Relaxed structures: F-43m AlP(110) on P21/m Bi2In4S9(100)

3 cells of AlP(110) on 1 of Bi2In4S9(100), with [1-10] along [010]; the film is strained by +1.6% and −0.9% in the plane and +0.1% along its normal. The learned potential PET-MAD placed the film on the substrate, for up to three pairs of terminations. DFT then relaxed up to 6 Å on each side of the interface, with the rest of the substrate held and the rest of the film rigid, and the same atoms of each slab alone.

The interface (30 Al, 8 Bi, 16 In, 30 P and 36 S atoms), relaxed in r2SCAN+rVV10:
120
Lattice="3.9248 0 0 0 16.2439 0 0 0 57.6" pbc="T T F"
S 2.929 5.551 7.013
S 0.951 9.262 7.352
In 2.913 7.963 7.988
In 0.965 4.949 8.425
S 0.971 2.602 9.13
S 0.975 6.978 9.862
S 2.94 15.948 10.74
In 2.934 2.28 10.763
S 2.946 4.433 12.098
In 0.986 6.021 12.179
Bi 0.983 10.197 12.297
S 2.943 11.99 12.631
Bi 0.981 15.536 12.551
S 2.945 7.961 12.682
S 0.981 1.847 12.767
S 2.944 16.067 14.732
S 0.981 5.819 14.808
Bi 2.944 2.405 14.916
S 0.981 9.945 14.865
Bi 2.944 7.592 15.254
In 2.944 11.81 15.306
S 0.981 13.413 15.413
S 0.981 1.923 16.727
In 0.981 15.569 16.699
S 2.944 11.232 17.822
S 2.944 4.731 17.905
S 0.981 7.913 17.876
S 2.944 15.403 18.34
In 0.981 3.848 19.133
In 0.981 10.101 19.214
In 2.944 6.976 19.376
In 2.944 13.229 19.457
S 0.981 1.673 20.249
S 2.944 9.163 20.713
S 0.981 12.346 20.685
S 0.981 5.844 20.767
In 2.944 1.508 21.891
S 2.944 15.154 21.863
S 2.944 3.663 23.177
In 0.981 5.267 23.284
Bi 0.981 9.485 23.335
S 2.944 7.131 23.724
Bi 0.981 14.671 23.673
S 2.944 11.258 23.781
S 0.981 1.01 23.857
S 2.945 15.238 25.778
S 0.981 5.041 25.949
Bi 2.946 1.587 26.021
S 0.978 9.085 25.957
Bi 2.947 6.822 26.293
In 2.96 10.944 26.5
S 0.993 12.51 26.683
In 0.989 14.884 27.744
S 0.984 1.244 27.802
S 2.78 10.097 28.987
S 2.952 14.65 29.276
In 2.957 12.281 30.055
S 1.031 7.024 30.892
In 2.999 8.546 31.064
S 0.99 12.766 31.461
P 2.98 4.467 32.789
P 2.971 15.371 32.918
Al 1.018 5.721 32.994
P 2.974 10.004 33.109
Al 1.01 11.324 33.208
Al 1.009 0.23 33.497
Al 2.977 3.345 34.838
P 1.014 7.24 34.884
Al 2.976 14.13 34.922
P 1.014 1.988 34.992
Al 2.976 8.544 35.014
P 1.014 12.757 35.041
Al 1.015 0.57 36.906
P 2.977 4.602 36.885
Al 1.014 5.939 36.892
P 2.977 10.005 36.886
Al 1.015 11.352 36.934
P 2.977 15.45 36.903
P 1.015 1.909 38.839
Al 2.976 3.252 38.838
P 1.015 7.324 38.839
Al 2.976 8.667 38.838
P 1.015 12.739 38.839
Al 2.976 14.081 38.838
Al 1.014 0.545 40.773
P 2.978 4.617 40.774
Al 1.014 5.959 40.773
P 2.978 10.031 40.774
Al 1.014 11.374 40.773
P 2.978 15.446 40.774
P 1.015 1.909 42.708
Al 2.976 3.252 42.707
P 1.015 7.324 42.708
Al 2.976 8.667 42.707
P 1.015 12.739 42.708
Al 2.976 14.081 42.707
Al 1.014 0.545 44.641
P 2.978 4.617 44.642
Al 1.014 5.959 44.641
P 2.978 10.031 44.642
Al 1.014 11.374 44.641
P 2.978 15.446 44.642
Al 2.98 3.233 46.549
Al 2.98 8.648 46.549
Al 2.98 14.062 46.549
P 1.018 1.883 46.59
P 1.018 7.297 46.59
P 1.018 12.712 46.59
P 2.982 4.614 48.49
P 2.982 10.028 48.49
P 2.982 15.443 48.49
Al 1.02 0.54 48.582
Al 1.02 5.955 48.582
Al 1.02 11.37 48.582
Al 2.977 2.844 50.005
Al 2.977 8.258 50.005
Al 2.977 13.673 50.005
P 1.016 1.762 50.603
P 1.016 7.177 50.603
P 1.016 12.592 50.603

The strained slab of F-43m AlP(110) alone (30 Al and 30 P atoms), relaxed in r2SCAN+rVV10:
60
Lattice="3.9248 0 0 0 16.2439 0 0 0 32" pbc="T T F"
P 2.973 4.471 7.137
P 2.977 9.885 7.135
P 2.976 15.301 7.137
Al 1.015 0.14 7.734
Al 1.012 5.553 7.734
Al 1.015 10.968 7.733
Al 2.98 3.25 9.16
Al 2.98 8.664 9.158
Al 2.979 14.08 9.159
P 1.016 1.908 9.252
P 1.016 7.322 9.252
P 1.016 12.737 9.251
Al 1.018 0.525 11.192
P 2.979 4.589 11.153
Al 1.018 5.941 11.191
P 2.979 10.003 11.152
Al 1.018 11.354 11.191
P 2.979 15.417 11.152
P 1.018 1.903 13.101
Al 2.979 3.246 13.1
P 1.018 7.318 13.101
Al 2.979 8.661 13.1
P 1.018 12.733 13.101
Al 2.979 14.075 13.1
Al 1.017 0.539 15.035
P 2.98 4.611 15.036
Al 1.017 5.954 15.035
P 2.98 10.025 15.036
Al 1.017 11.368 15.035
P 2.98 15.44 15.036
P 1.018 1.903 16.97
Al 2.979 3.246 16.969
P 1.018 7.318 16.97
Al 2.979 8.661 16.969
P 1.018 12.733 16.97
Al 2.979 14.075 16.969
Al 1.017 0.539 18.904
P 2.98 4.611 18.904
Al 1.017 5.954 18.904
P 2.98 10.025 18.904
Al 1.017 11.368 18.904
P 2.98 15.44 18.904
Al 2.983 3.227 20.812
Al 2.983 8.642 20.812
Al 2.983 14.056 20.812
P 1.02 1.877 20.852
P 1.02 7.292 20.852
P 1.02 12.706 20.852
Al 1.023 0.535 22.844
P 2.985 4.608 22.752
Al 1.023 5.949 22.844
P 2.985 10.023 22.752
Al 1.023 11.364 22.844
P 2.985 15.437 22.752
Al 2.98 2.838 24.267
Al 2.98 8.253 24.267
Al 2.98 13.667 24.267
P 1.019 1.757 24.865
P 1.019 7.171 24.865
P 1.019 12.586 24.865
